Relaxed surfaces of Sr2AlGe3 (Pnma)

Miller indices refer to the conventional cell with roughly a = 7.2 Å, b = 4.5 Å, c = 19.3 Å. A slab's termination, or an adsorbate's site, needn't be the most stable one. Unless it was free, the lattice is the bulk crystal's, which may come from another functional.

A (101) slab (8 Al, 24 Ge and 16 Sr atoms), relaxed in r2SCAN+rVV10:
48
Lattice="4.407 0 0 0 20.4943 0 0 0 27.7107" pbc="T T F"
Sr 3.305 1.559 7.579
Ge 1.102 3.777 7.876
Sr 1.102 9.996 8.042
Ge 3.305 12.216 8.554
Ge 3.305 14.613 8.777
Sr 1.102 16.975 8.896
Ge 3.305 19.305 8.912
Ge 3.305 8.133 9.358
Ge 1.102 2.439 9.873
Al 1.102 20.304 9.892
Sr 3.305 5.025 9.981
Al 3.305 10.501 10.509
Al 1.102 7.83 10.661
Sr 1.102 13.115 10.737
Ge 3.305 15.583 11.098
Al 3.305 18.193 11.256
Ge 1.102 10.158 11.795
Ge 1.102 3.404 12.14
Sr 3.305 1.007 12.193
Ge 1.102 19.17 12.21
Ge 1.102 5.841 12.363
Ge 3.305 13.913 12.959
Sr 3.305 8.382 13.22
Sr 1.102 16.296 13.377
Sr 3.305 4.198 14.334
Sr 1.102 12.112 14.49
Ge 1.102 6.581 14.752
Ge 3.305 14.654 15.347
Ge 3.305 1.324 15.501
Sr 1.102 19.488 15.517
Ge 3.305 17.091 15.571
Ge 3.305 10.337 15.916
Al 1.102 2.301 16.454
Ge 1.102 4.911 16.613
Sr 3.305 7.379 16.974
Al 3.305 12.664 17.049
Al 1.102 9.993 17.202
Sr 1.102 15.47 17.73
Al 3.305 0.191 17.818
Ge 3.305 18.055 17.837
Ge 1.102 12.362 18.352
Ge 1.102 1.19 18.799
Sr 3.305 3.519 18.815
Ge 1.102 5.881 18.933
Ge 1.102 8.278 19.157
Sr 3.305 10.498 19.668
Ge 3.305 16.717 19.835
Sr 1.102 18.936 20.132

A (101) slab (8 Al, 24 Ge and 16 Sr atoms), relaxed in r2SCAN+rVV10:
48
Lattice="4.407 0 0 0 20.4943 0 0 0 30.8998" pbc="T T F"
Ge 3.305 11.504 7.761
Sr 1.102 13.691 8.16
Sr 1.102 9.657 9.285
Ge 3.305 12.143 10.098
Ge 3.305 14.687 10.345
Sr 1.102 17.149 10.74
Ge 3.305 19.487 10.804
Ge 3.305 7.94 10.881
Al 1.102 0.114 11.39
Ge 1.102 2.654 11.458
Sr 3.305 4.954 11.695
Al 3.305 10.289 11.964
Sr 1.102 13.105 12.244
Al 1.102 7.82 12.269
Ge 3.305 15.58 12.711
Al 3.305 18.156 13.046
Ge 1.102 10.17 13.328
Ge 1.102 19.208 13.73
Sr 3.305 1.045 13.776
Ge 1.102 3.417 13.775
Ge 1.102 5.882 14.043
Ge 3.305 13.821 14.492
Sr 3.305 8.432 14.841
Sr 1.102 16.237 14.95
Sr 3.305 4.258 15.95
Sr 1.102 12.062 16.059
Ge 1.102 6.674 16.408
Ge 3.305 14.612 16.857
Ge 3.305 17.078 17.125
Sr 1.102 19.45 17.124
Ge 3.305 1.286 17.17
Ge 3.305 10.325 17.572
Al 1.102 2.339 17.854
Ge 1.102 4.914 18.189
Al 3.305 12.674 18.631
Sr 3.305 7.39 18.656
Al 1.102 10.205 18.936
Sr 1.102 15.54 19.205
Ge 3.305 17.84 19.442
Al 3.305 20.38 19.51
Ge 1.102 12.554 20.019
Ge 1.102 1.007 20.095
Sr 3.305 3.346 20.16
Ge 1.102 5.807 20.555
Ge 1.102 8.351 20.802
Sr 3.305 10.838 21.615
Sr 3.305 6.804 22.74
Ge 1.102 8.99 23.139

A (100) slab (8 Al, 24 Ge and 16 Sr atoms), relaxed in r2SCAN+rVV10:
48
Lattice="4.407 0 0 0 19.1945 0 0 0 31.0085" pbc="T T F"
Sr 1.102 17.461 8.212
Sr 3.305 3.554 8.401
Ge 3.305 0.495 8.762
Ge 1.102 5.571 9.402
Ge 3.305 15.569 9.444
Al 1.102 1.167 9.997
Ge 3.305 13.401 10.48
Al 3.305 17.865 10.675
Ge 1.102 3.644 10.842
Sr 1.102 11.203 11.335
Sr 3.305 5.997 11.818
Sr 1.102 15.465 11.812
Ge 1.102 18.566 11.824
Ge 3.305 9.084 12.224
Sr 3.305 1.544 12.547
Ge 3.305 13.291 12.987
Ge 1.102 3.785 13.312
Al 1.102 8.437 13.391
Al 3.305 10.919 14.03
Ge 3.305 15.496 14.171
Ge 1.102 5.999 14.342
Sr 1.102 17.712 15.006
Ge 1.102 10.277 15.22
Sr 1.102 13.385 15.361
Sr 3.305 3.788 15.647
Ge 3.305 0.68 15.788
Sr 3.305 8.114 16.003
Ge 3.305 15.596 16.667
Ge 1.102 5.898 16.838
Al 1.102 1.321 16.979
Al 3.305 18.034 17.617
Ge 3.305 13.382 17.696
Ge 1.102 3.694 18.021
Sr 1.102 11.142 18.461
Ge 1.102 18.681 18.785
Sr 3.305 5.868 19.197
Ge 3.305 8.968 19.185
Sr 1.102 15.594 19.191
Sr 3.305 1.605 19.674
Ge 3.305 13.241 20.167
Al 1.102 8.268 20.333
Ge 1.102 3.803 20.528
Al 3.305 10.764 21.011
Ge 1.102 5.972 21.564
Ge 3.305 15.168 21.607
Ge 1.102 10.092 22.247
Sr 1.102 13.151 22.608
Sr 3.305 7.863 22.797

A (001) slab (4 Al, 12 Ge and 8 Sr atoms), relaxed in r2SCAN+rVV10 with the first 12 atoms held:
24
Lattice="4.407 0 0 0 7.1826 0 0 0 32.4761" pbc="T T F"
Ge 3.305 2.784 12.831
Ge 3.305 0.303 12.934
Sr 1.102 5.13 12.976
Sr 1.102 1.539 15.034
Ge 3.305 3.894 15.075
Ge 3.305 6.375 15.179
Sr 1.102 4.765 17.297
Al 3.305 0.251 17.612
Ge 1.102 1.549 18.144
Ge 3.305 5.634 19.462
Al 1.102 6.932 19.995
Sr 3.305 2.417 20.309
Sr 3.305 5.985 7.885
Al 1.102 3.277 8.138
Ge 3.305 2.02 8.379
Ge 1.102 5.159 9.895
Al 3.305 3.78 10.363
Sr 1.102 1.168 10.788
Ge 1.102 0.749 22.479
Ge 1.102 3.236 22.549
Sr 3.305 5.576 22.537
Ge 1.102 6.753 24.692
Sr 3.305 1.943 24.801
Ge 1.102 4.296 24.804

A (210) slab (16 Al, 48 Ge and 32 Sr atoms), relaxed in r2SCAN+rVV10:
96
Lattice="11.37 0 0 0 19.1945 0 0 0 25.6135" pbc="T T F"
Ge 11.091 13.554 7.669
Ge 5.406 15.238 7.669
Sr 2.975 13.228 8
Sr 8.66 15.564 8
Al 5.609 10.772 8.175
Al 11.294 18.02 8.175
Ge 3.22 10.178 8.251
Ge 8.905 18.614 8.251
Sr 9.097 11.17 8.487
Sr 3.412 17.622 8.487
Ge 6.317 13.247 8.575
Ge 0.632 15.544 8.575
Ge 9.462 3.625 8.685
Ge 3.777 5.972 8.685
Sr 1.362 3.705 8.924
Sr 7.047 5.893 8.924
Sr 6.929 1.655 9.007
Sr 1.244 7.942 9.007
Ge 1.29 0.581 9.165
Ge 6.975 9.016 9.165
Al 10.237 1.257 9.497
Ge 4.527 3.818 9.504
Ge 10.212 5.78 9.504
Al 4.552 8.34 9.497
Ge 8.011 13.338 10.475
Ge 2.326 15.453 10.475
Al 2.341 10.836 10.594
Al 8.026 17.956 10.594
Ge 11.216 10.231 10.861
Sr 11.174 13.357 10.929
Sr 5.489 15.435 10.929
Ge 5.531 18.56 10.861
Sr 5.735 11.095 11.407
Ge 2.971 13.243 11.398
Ge 8.656 15.549 11.398
Sr 0.05 17.697 11.407
Sr 3.331 1.525 11.519
Ge 6.07 3.628 11.479
Ge 0.385 5.969 11.479
Sr 9.016 8.072 11.519
Ge 9.163 0.633 11.913
Sr 9.295 3.719 11.897
Sr 3.61 5.878 11.897
Ge 3.478 8.964 11.913
Ge 1.15 3.763 12.28
Ge 6.835 5.835 12.28
Al 6.702 1.165 12.351
Al 1.017 8.432 12.351
Al 10.353 10.763 13.262
Ge 4.535 13.36 13.333
Ge 10.22 15.432 13.333
Al 4.668 18.029 13.262
Ge 7.892 10.23 13.7
Sr 7.76 13.316 13.716
Sr 2.075 15.476 13.716
Ge 2.207 18.561 13.7
Sr 2.354 11.122 14.095
Ge 10.985 13.226 14.135
Ge 5.3 15.566 14.135
Sr 8.039 17.67 14.095
Sr 11.32 1.498 14.207
Ge 2.714 3.646 14.216
Ge 8.399 5.952 14.216
Sr 5.635 8.1 14.207
Sr 5.88 3.76 14.684
Sr 0.195 5.837 14.684
Ge 5.839 0.634 14.753
Ge 0.154 8.963 14.753
Al 3.344 1.239 15.02
Al 9.029 8.358 15.02
Ge 9.044 3.741 15.138
Ge 3.359 5.856 15.138
Al 6.818 10.854 16.117
Ge 1.158 13.415 16.109
Ge 6.843 15.377 16.109
Al 1.133 17.937 16.117
Ge 4.395 10.178 16.449
Ge 10.08 18.613 16.449
Sr 10.126 11.252 16.606
Sr 4.441 17.54 16.606
Sr 4.323 13.302 16.69
Sr 10.008 15.49 16.69
Ge 7.593 13.223 16.929
Ge 1.908 15.569 16.929
Ge 10.737 3.65 17.039
Ge 5.053 5.947 17.039
Sr 7.958 1.573 17.126
Sr 2.273 8.025 17.126
Ge 2.465 0.58 17.363
Al 0.076 1.175 17.438
Al 5.761 8.422 17.438
Ge 8.15 9.017 17.363
Sr 2.71 3.631 17.614
Sr 8.395 5.967 17.614
Ge 5.964 3.957 17.945
Ge 0.279 5.641 17.945

A (201) slab (12 Al, 36 Ge and 24 Sr atoms), relaxed in r2SCAN+rVV10 with the first 33 atoms held:
72
Lattice="4.407 0 0 0 39.0551 0 0 0 29.0843" pbc="T T F"
Ge 1.102 25.241 12.059
Sr 1.102 34.972 12.112
Ge 1.102 3.609 12.453
Sr 1.102 13.422 12.491
Sr 1.102 30.657 12.548
Al 1.102 20.652 12.971
Ge 1.102 6.019 13.131
Ge 1.102 10.366 13.072
Ge 3.305 15.816 13.309
Ge 1.102 23.239 13.563
Ge 3.305 33.036 13.741
Ge 3.305 28.689 13.8
Al 3.305 18.403 13.902
Sr 3.305 8.398 14.324
Sr 3.305 25.633 14.382
Ge 3.305 35.446 14.419
Sr 3.305 4.083 14.76
Ge 3.305 13.814 14.813
Sr 1.102 37.791 14.867
Ge 1.102 19.165 15.08
Al 1.102 28.405 15.174
Al 3.305 30.839 15.229
Ge 3.305 1.023 15.323
Sr 3.305 21.453 15.535
Ge 1.102 6.374 15.589
Sr 1.102 16.105 15.642
Ge 1.102 23.797 15.983
Sr 1.102 33.61 16.021
Sr 1.102 11.79 16.078
Al 1.102 1.785 16.501
Ge 1.102 30.554 16.602
Ge 1.102 26.207 16.661
Ge 3.305 36.004 16.839
Sr 3.305 2.589 7.627
Ge 1.102 4.746 8.297
Sr 1.102 36.361 8.305
Ge 3.305 38.676 8.464
Sr 1.102 10.767 9.414
Al 1.102 0.491 9.558
Ge 3.305 34.656 9.815
Ge 1.102 3.08 10.03
Ge 3.305 12.916 10.215
Ge 3.305 8.719 10.465
Sr 3.305 5.563 10.621
Al 3.305 37.157 10.652
Ge 3.305 15.257 10.844
Sr 3.305 23.02 11.233
Ge 3.305 32.684 11.244
Sr 1.102 17.571 11.377
Ge 1.102 38.059 11.63
Al 1.102 8.196 11.685
Ge 3.305 19.939 11.799
Al 3.305 10.931 11.91
Sr 3.305 1.282 12.032
Ge 1.102 4.368 17.117
Ge 3.305 9.793 17.244
Ge 3.305 14.161 17.27
Al 3.305 38.575 17.401
Sr 3.305 28.323 17.579
Sr 3.305 6.743 17.887
Ge 3.305 16.372 18.203
Al 1.102 9.327 18.493
Ge 3.305 34.245 18.479
Ge 1.102 0.287 18.604
Al 3.305 11.927 18.649
Sr 3.305 2.614 19.031
Sr 1.102 36.347 19.25
Ge 1.102 4.954 19.567
Sr 1.102 14.609 19.636
Ge 1.102 11.525 19.988
Ge 1.102 7.303 20.165
Sr 3.305 9.433 20.972
